Relaxed structures: amorphous Si58Ba26Al8Zr8 oxide

A learned potential made each cell by melting and quenching, and DFT then relaxed it at 0 K.

A cell of the glass, with its volume free (Al2Ba10O63Si22Zr3), relaxed in r2SCAN+rVV10:
100
Lattice="11.6141 0 0 0 11.6141 0 0 0 11.6141" pbc="T T T"
O 1.591 1.319 0.041
Si 1.156 7.66 0.13
O 8.882 11.408 0.143
O 1.063 9.273 0.558
O 3.659 10.923 0.647
O 6.176 11.491 0.621
Al 9.759 6.694 0.72
O 2.46 6.933 0.702
O 11.484 6.948 0.783
O 10.872 2.116 0.963
O 6.034 8.467 1.089
Si 7.716 0.013 1.264
O 9.43 5.029 1.279
O 8.99 7.883 1.718
O 7.719 1.534 1.755
Ba 4.971 2.331 2.164
O 4.168 4.629 2.247
Al 7.495 8.593 2.167
O 7.791 10.385 2.31
Si 11.023 1.879 2.588
Ba 1.822 5.373 2.779
Ba 10.837 9.584 2.763
Si 9.477 4.661 2.883
Ba 4.911 10.049 2.959
O 10.303 0.558 3.07
O 1.006 1.809 3.057
O 10.395 3.28 3.146
O 8.033 4.386 3.495
O 10.421 5.812 3.537
O 6.705 8.194 3.649
O 1.615 10.789 3.613
O 0.807 7.401 4.067
Si 1.432 0.657 4.179
O 5.864 0.664 4.151
Ba 5.926 5.841 4.232
Ba 8.272 1.821 4.35
Si 10.996 6.878 4.651
O 2.86 1.16 4.865
O 10.039 8.135 4.882
O 0.403 0.799 5.433
Ba 2.523 8.76 5.411
O 5.117 10.126 5.496
O 3.603 6.487 5.626
Si 5.748 11.604 5.627
Ba 7.851 8.939 5.926
O 11.255 5.906 5.97
O 7.188 0.042 6.409
Si 3.223 0.852 6.428
O 6.538 6.877 6.481
O 4.803 0.914 6.609
O 9.686 0.992 6.553
O 7.578 3.078 6.691
Si 11.247 1.066 6.82
O 2.553 11.027 6.881
O 3.094 4.371 7.073
Si 3.324 5.997 7.125
O 9.069 5.364 7.269
O 0.026 2.509 7.449
Si 10.607 5.834 7.447
O 2.616 1.859 7.507
O 1.92 6.71 7.675
Si 8.188 4.08 7.813
O 1.136 9.107 7.792
Zr 8.069 1.283 7.853
O 0.158 11.557 7.896
O 10.955 7.273 8.148
Si 1.48 10.664 8.066
Si 3.008 3.248 8.215
O 4.412 6.281 8.285
Zr 6.454 6.617 8.349
O 11.27 4.828 8.532
Si 0.89 7.644 8.505
O 8.068 8.021 8.55
O 9.054 3.02 8.691
Si 0.2 3.354 8.801
O 7.085 4.769 8.797
O 4.337 3.151 9.114
O 9.082 0.169 9.192
O 1.773 3.56 9.219
O 6.659 1.727 9.255
O 2.148 10.763 9.519
Si 5.335 2.212 10.011
Si 8.798 8.291 9.971
O 11.232 2.622 10.14
O 1.169 7.664 10.086
O 9.998 9.449 10.078
O 5.872 7.224 10.342
O 4.514 0.819 10.359
Si 9.72 11.016 10.425
O 5.189 9.781 10.47
O 9.226 6.911 10.679
O 11.232 0.027 10.867
O 7.678 9.106 10.857
Si 6.161 8.6 11.096
Ba 8.371 3.18 11.242
Si 0.054 1.587 11.288
O 5.662 3.052 11.344
Ba 4.252 5.422 11.278
Si 4.937 11.164 11.256
Zr 1.846 10.934 11.416

A cell of the glass, with its volume free (Al4Ba9O63Si21Zr3), relaxed in r2SCAN+rVV10:
100
Lattice="11.373 0 0 0 11.373 0 0 0 11.373" pbc="T T T"
Si 3.923 4.207 0.041
O 0.228 2.204 0.08
O 10.127 6.621 0.516
O 3.197 5.425 0.792
O 6.765 0.584 0.854
Si 10.989 5.338 0.989
O 4.683 3.278 1.143
O 2.93 9.724 1.127
Si 4.423 10.346 1.118
O 10.729 0.014 1.354
O 9.955 4.186 1.445
Ba 5.725 6.78 1.361
Ba 8.361 9.966 1.461
O 5.549 9.398 1.766
O 4.247 0.433 2.032
Zr 5.948 2.049 1.962
O 7.665 2.986 1.955
O 3.058 7.531 2.046
O 0.674 5.681 2.141
Al 2.406 5.905 2.318
O 0.709 9.252 2.282
O 1.495 0.816 2.643
Si 8.856 3.873 2.621
Si 2.253 8.904 2.612
O 8.146 5.298 3.011
Si 2.955 0.375 3.09
Zr 11.288 10.799 3.407
O 2.875 4.805 3.558
O 2.952 10.188 3.571
O 9.353 10.8 3.621
Ba 0.828 3.125 3.789
O 9.592 3.145 3.826
O 5.608 5.434 3.775
O 5.892 1.917 3.985
O 7.226 7.44 4.127
O 2.062 8.005 4.086
Si 7.153 5.841 4.194
O 3.333 1.416 4.281
Ba 4.845 8.396 4.509
Al 4.168 4.966 4.705
O 11.279 9.256 4.921
Si 4.659 1.963 5.037
O 0.172 0.75 5.127
Ba 8.359 1.407 5.202
O 6.422 10.459 5.215
Si 1.171 8.385 5.396
O 4.369 3.439 5.582
O 7.486 5.07 5.577
Ba 8.803 8.97 5.612
O 3.847 6.265 5.787
O 4.891 0.982 6.335
O 1.068 7.035 6.268
O 2.08 9.42 6.327
O 0.924 2.788 6.536
Si 5.61 10.884 6.504
Si 0.146 1.282 6.66
O 9.466 6.954 6.686
Al 2.558 6.396 6.922
O 4.532 9.715 6.88
Si 7.157 4.572 7.083
O 10.024 1.487 7.19
O 7.038 2.976 7.172
O 10.872 4.794 7.5
Si 3.125 9.219 7.527
Si 0.844 3.958 7.684
O 2.185 4.855 7.716
O 5.863 5.325 7.736
O 1.058 0.483 7.775
Si 9.733 5.921 7.806
O 6.555 11.007 7.807
O 3.146 7.68 8.041
O 8.385 4.986 8.121
O 8.847 9.943 8.232
Ba 4.541 2.975 8.33
O 6.732 8.352 8.425
Si 7.297 9.835 8.676
O 2.78 10.169 8.808
O 0.258 9.585 9.022
Si 1.292 10.83 9.005
O 0.709 3.107 9.072
Ba 8.695 2.334 9.169
O 10.057 6.544 9.295
Zr 6.073 6.638 9.343
Al 10.007 9.95 9.521
O 6.184 1.598 9.862
O 7.158 10.418 10.206
O 10.076 0.204 10.261
O 4.994 4.747 10.331
O 1.267 0.089 10.516
O 4.827 7.501 10.464
Si 1.069 3.319 10.628
Si 9.28 7.131 10.586
Si 6.168 0.269 10.715
O 2.705 3.289 10.733
O 7.703 6.679 10.671
Ba 2.316 7.84 10.672
O 9.423 8.744 10.662
O 4.725 10.932 10.995
O 0.483 4.769 11.086
Si 11.281 0.582 11.342

A cell of the glass, with its volume free (Al2Ba10O63Si22Zr3), relaxed in r2SCAN+rVV10:
100
Lattice="11.7303 0 0 0 11.7303 0 0 0 11.7303" pbc="T T T"
O 5.144 1.745 0.224
O 8.224 9.332 0.273
Si 7.609 4.359 0.403
Ba 2.521 8.843 0.352
Si 11.678 3.256 0.459
Al 5.345 6.136 0.492
Si 6.766 8.735 0.472
O 8.864 5.315 0.641
O 1.739 6.058 0.564
O 1.272 11.339 0.671
Ba 7.005 0.151 0.84
Si 3.802 2.389 0.762
O 3.74 4.014 0.869
O 7.88 2.837 0.969
O 6.346 4.941 1.239
O 10.415 3.083 1.445
O 1.163 3.464 1.458
O 4.35 7.199 1.497
Al 2.328 4.748 1.618
Si 9.051 2.447 2.033
O 6.532 8.535 2.144
O 9.157 0.875 2.194
O 3.354 1.795 2.212
O 10.708 7.508 2.382
Si 5.013 8.179 2.597
Ba 11.583 0.282 2.724
O 4.144 9.545 2.749
Ba 8.464 6.229 3.018
O 1.683 9.021 3.019
O 2.439 5.248 3.249
O 8.691 3.207 3.455
O 2.552 11.439 3.544
Si 2.998 1.265 3.65
Zr 0.058 8.047 3.838
Si 2.871 9.867 3.754
O 4.997 7.397 3.99
O 1.651 1.936 4.242
O 4.304 1.476 4.547
O 10.961 2.621 4.616
O 11.477 10.099 4.592
Si 9.556 3.425 4.83
Si 2.031 5.455 4.762
O 9.68 4.997 5.035
O 1.1 6.774 4.989
O 7.371 7.951 4.955
O 8.863 10.228 5.056
Si 5.899 7.261 5.301
O 3.158 9.587 5.314
Si 0.715 2.686 5.368
O 1.214 4.224 5.441
O 10.329 8.016 5.416
O 6.2 10.251 5.48
O 6.259 5.695 5.554
Si 7.554 9.46 5.63
Si 10.299 9.635 5.575
O 3.327 5.746 5.701
O 6.444 1.66 5.97
Si 4.817 1.651 6.059
O 8.822 2.785 6.18
O 4.405 3.107 6.642
O 5.244 7.895 6.621
O 0.633 1.963 6.762
Zr 4.77 5.025 6.814
Zr 4.561 10.109 6.78
O 4.249 0.431 6.948
Si 7.64 2.012 6.977
Ba 8.8 6.174 7.005
O 8.04 8.94 7.141
O 10.46 10 7.19
Ba 1.869 7.61 7.553
O 8.214 0.653 7.657
O 7.08 2.934 8.201
Si 9.292 9.286 8.167
O 6.43 5.415 8.285
O 3.664 5.839 8.339
O 3.622 9.366 8.322
O 6.184 10.592 8.262
Ba 11.182 0.814 8.493
O 9.718 7.918 8.829
Si 7.458 11.428 8.832
Si 6.442 4.06 9.185
Ba 5.746 8.036 9.245
O 8.766 10.443 9.168
O 4.822 3.759 9.467
Ba 4.344 0.609 9.693
O 1.478 0.154 9.795
Si 3.761 5.021 9.75
O 0.787 6.87 9.99
O 7.031 0.571 10.069
O 2.26 4.575 10.125
O 7.28 4.201 10.53
O 4.426 6.081 10.749
Si 1.144 5.568 10.85
O 11.593 4.534 11.137
Si 1.376 0.76 11.278
O 0.062 1.826 11.352
O 2.666 1.769 11.448
Ba 9.96 7.405 11.44
O 6.663 7.211 11.603
O 5.506 9.584 11.607

A cell of the glass, with its volume free (Al4Ba9O63Si21Zr3), relaxed in r2SCAN+rVV10:
100
Lattice="11.4355 0 0 0 11.4355 0 0 0 11.4355" pbc="T T T"
O 5.183 5.454 0.088
O 2.595 11.025 0.395
Si 6.048 1.621 0.696
O 9.658 8.419 0.707
O 8.122 10.365 0.925
O 5.233 0.299 0.982
O 4.674 9.279 0.987
O 5.09 2.898 1.056
O 9.089 6.001 1.12
O 0.261 7.043 1.145
Al 11.311 3.596 1.166
O 1.254 4.657 1.242
Si 1.666 6.192 1.241
Si 5.511 4.454 1.309
O 7.482 1.724 1.459
O 7.111 4.433 1.536
Ba 0.682 9.913 1.479
Si 10.125 7.142 1.558
O 0.489 2.113 1.855
O 9.828 3.874 2.188
Si 8.524 4.89 2.174
O 5.088 7.23 2.215
Ba 3.096 1.383 2.397
O 9.739 1.007 2.529
Al 5.471 8.953 2.508
O 4.59 4.758 2.62
O 2.545 6.522 2.574
Si 8.147 10.057 2.569
O 7.215 8.761 2.741
Si 8.177 1.353 2.921
Si 4.078 6.251 3.02
O 10.131 7.301 3.138
Si 11.212 1.417 3.165
O 9.618 9.776 3.151
O 7.533 11.347 3.316
O 0.812 0.232 3.534
O 8.306 5.289 3.726
O 8.011 2.487 3.997
O 4.993 0.971 4.091
O 5.172 9.605 4.063
Si 10.229 8.609 4.155
O 11.039 2.47 4.379
O 0.335 8.95 4.367
O 4.338 6.517 4.573
Zr 9.629 3.929 4.69
Si 4.716 10.989 4.802
O 3.114 10.838 4.881
Ba 6.912 7.484 5.244
O 9.355 8.207 5.439
O 3.591 4.096 5.529
O 10.938 5.019 5.531
Zr 1.202 10.638 5.52
Ba 5.923 2.715 5.695
O 10.582 11.172 5.668
Si 4.07 5.565 5.93
O 5.595 11.04 6.239
Ba 1.383 3.142 6.445
O 8.699 3.429 6.458
O 2.84 6.423 6.636
O 5.519 5.562 6.651
O 1.671 8.892 6.679
O 8.222 10.868 6.727
O 1.473 0.585 6.869
Ba 11.1 7.076 6.952
Si 9.785 11.275 7.021
Si 2.753 7.917 7.34
O 4.242 8.574 7.34
Si 6.748 10.707 7.332
O 9.784 1.317 7.795
Si 9.297 2.926 7.877
O 6.572 9.181 7.92
O 10.448 10.195 8.091
O 10.642 3.803 8.241
O 5.144 2.443 8.25
O 6.648 0.269 8.593
Si 5.219 8.578 8.633
O 2.359 7.601 8.85
O 8.264 3.085 9.067
Ba 6.192 4.619 9.074
Si 5.528 1.272 9.248
O 1.517 3.177 9.172
O 5.462 7.122 9.299
Ba 1.746 0.63 9.398
Si 0.218 4.017 9.561
O 0.406 5.63 9.661
Si 10.5 9.698 9.652
O 11.378 8.347 9.798
O 4.315 0.436 9.886
Al 1.226 7.123 10.029
O 4.665 9.315 9.994
O 8.876 9.464 9.97
O 6.412 1.833 10.562
O 11.029 10.877 10.61
Ba 9.116 1.284 10.744
O 10.891 3.409 10.904
Zr 5.083 7.562 11.306
Al 4.233 10.685 11.302
O 2.421 6.89 11.4
O 7.034 8.062 11.383
Si 8.319 9.016 11.424

A cell of the glass, with its volume free (Al2Ba10O61Si21Zr3), relaxed in r2SCAN+rVV10:
97
Lattice="11.3912 0 0 0 11.3912 0 0 0 11.3912" pbc="T T T"
Si 4.435 2.038 0.048
O 11.195 4.693 0.131
O 2.534 10.14 0.349
O 8.37 1.585 0.407
Ba 5.229 7.511 0.375
Si 10.788 6.158 0.653
O 10.645 0.522 0.767
O 5.087 3.211 0.883
O 8.252 10.394 0.969
O 3.836 0.979 1.181
Ba 1.428 2.388 1.255
O 7.755 7.915 1.332
Si 9.536 1.417 1.521
O 9.435 5.979 1.481
O 6.883 5.498 1.636
Ba 0.217 9.572 1.57
Si 3.131 10.934 1.623
O 0.538 6.6 1.749
O 10.063 2.913 1.933
O 2.566 4.803 2.067
Si 8.022 6.479 2.11
Si 7.988 9.325 2.114
Ba 6.371 0.802 2.164
O 4.374 10.094 2.245
O 1.946 0.004 2.602
Si 1.338 5.514 2.737
O 9.076 0.769 2.959
O 4.963 7.592 2.992
Ba 4.918 4.759 3.148
O 9.282 9.135 3.131
O 6.712 9.655 3.079
O 0.341 4.294 3.234
Si 10.284 3.584 3.413
Si 5.09 9.121 3.407
O 6.633 2.706 3.679
O 8.131 6.945 3.684
O 1.181 8.861 3.803
O 9.154 4.56 3.927
O 1.597 6.262 4.177
Si 9.166 8.038 4.365
Si 9.648 0.938 4.539
O 10.52 2.358 4.456
O 10.579 7.278 4.575
Si 0.791 7.617 4.673
O 4.698 9.701 4.831
O 10.571 11.185 5.057
Si 7.054 2.433 5.188
O 8.214 1.244 5.331
Ba 1.759 10.818 5.327
O 3.927 3.724 5.355
Al 8.719 4.91 5.579
O 8.673 8.709 5.767
O 5.776 1.776 6
O 7.431 3.79 5.978
Si 4.328 2.514 6.33
O 8.091 6.34 6.318
O 1.143 7.742 6.25
O 3.251 1.282 6.421
Ba 1.45 4.404 6.382
O 10.109 4.644 6.601
Ba 6.316 10.455 6.562
Si 8.294 7.735 7.109
Ba 5.849 5.502 7.598
Si 1.841 7.826 7.726
O 6.907 8.202 7.718
O 0.996 2.039 7.813
O 2.885 9.046 7.796
O 4.276 3.053 7.876
O 2.57 6.376 7.961
Si 9.725 4.403 8.169
O 9.521 7.691 8.214
O 9.836 2.786 8.391
Zr 2.919 1.437 8.523
O 4.692 0.013 8.663
O 8.367 4.91 8.821
O 0.622 8.148 8.789
Si 11.134 1.927 8.851
O 11.15 4.971 8.854
O 2.045 11.237 9.233
O 10.48 0.55 9.305
Si 10.522 8.104 9.428
O 7.368 11.13 9.474
Al 3.198 6.12 9.654
Zr 3.228 9.725 9.761
O 4.877 5.723 9.879
Si 5.8 11.245 9.867
Si 0.576 4.377 10.121
O 0.405 2.74 10.157
O 2.057 4.902 10.189
O 10.016 9.446 10.17
O 3.057 7.776 10.289
O 3.243 2.241 10.403
Zr 9.128 11.192 10.548
O 5.176 9.944 10.622
O 5.712 1.225 10.776
O 10.66 7.138 10.781
Ba 7.263 3.924 10.98

A cell of the glass, with its volume free (Al4Ba9O63Si21Zr3), relaxed in r2SCAN+rVV10:
100
Lattice="11.4866 0 0 0 11.4866 0 0 0 11.4866" pbc="T T T"
O 2.376 1.245 0.091
O 5.433 2.149 0.335
O 0.918 8.322 0.552
Al 9.784 1.022 0.677
Si 10.926 7.736 0.976
Ba 2.531 10.225 0.983
O 5.753 9.476 1.127
O 3.561 3.844 1.21
O 7.531 6.001 1.369
O 10.953 11.398 1.399
Si 6.003 5.48 1.51
Si 4.837 2.857 1.733
O 11.226 6.373 1.801
O 8.83 1.691 1.991
O 10.121 8.829 1.971
Ba 9.606 4.51 2.088
Ba 2.371 6.328 2.123
O 6.02 3.927 2.193
O 5.08 6.449 2.365
Si 10.442 10.322 2.511
Ba 1.78 2.142 2.588
Ba 7.297 8.389 2.732
O 4.324 1.889 2.866
O 8.971 10.805 3.098
Si 8.417 0.867 3.335
O 3.481 9.497 3.446
O 11.15 3.099 3.546
O 0.091 10.299 3.642
O 6.913 0.96 3.794
O 2.411 4.328 3.901
O 1.759 7.625 4.373
O 9.269 1.515 4.602
Si 2.761 8.903 4.703
Si 10.693 2.249 4.783
O 8.904 4.847 4.779
Ba 6.657 3.538 4.863
O 11.163 6.226 5.076
O 0.381 1.121 5.17
O 6.826 9.126 5.304
Al 0.274 10.819 5.278
Ba 5.358 11.289 5.3
Si 2.74 4.306 5.437
O 1.891 10.021 5.549
Si 1.035 6.845 5.636
O 8.806 7.365 5.584
Si 9.644 5.954 5.653
O 4.314 4.618 5.832
O 6.282 6.613 5.988
O 3.649 8.297 5.999
Si 7.354 7.872 6.111
O 2.157 5.73 6.161
O 10.691 2.959 6.274
O 2.191 3.051 6.31
O 10.459 10.3 6.381
Zr 4.427 6.483 6.589
O 6.143 1.955 6.844
O 0.914 7.814 6.896
O 9.905 5.562 7.244
Zr 0.87 1.989 7.307
O 0.948 11.403 7.348
Al 9.829 3.846 7.536
Zr 1.992 9.442 7.647
O 8.165 3.487 7.696
O 7.457 8.061 7.759
O 3.563 10.71 7.901
Si 10.994 10.678 7.851
Si 7.047 2.379 8.078
O 6.066 10.327 8.23
O 4.6 6.521 8.57
O 10.307 0.423 8.664
O 11.049 3.159 8.686
Si 7.227 9.313 8.74
O 7.782 1.103 8.756
O 0.209 9.534 8.75
O 1.92 1.764 8.949
O 8.618 10.096 8.88
Si 4.726 10.933 8.958
O 2.648 8.164 9.099
Si 8.865 0.144 9.412
O 4.889 0.968 9.408
O 6.277 3.104 9.383
Ba 0.178 6.917 9.487
Si 3.657 7.105 9.778
O 3.733 3.161 10.146
Si 5.181 2.291 10.243
O 6.76 8.705 10.182
Si 11.071 3.47 10.343
Ba 7.94 6.066 10.25
Si 2.233 2.302 10.416
O 4.528 10.166 10.37
O 10.231 4.812 10.46
O 2.851 5.884 10.501
O 1.207 3.564 10.715
O 8.849 0.179 10.985
O 4.474 7.757 11.017
Al 3.878 4.643 11.165
O 9.934 7.522 11.193
Si 5.461 9.051 11.151
O 10.534 2.348 11.347
O 5.509 5.188 11.418
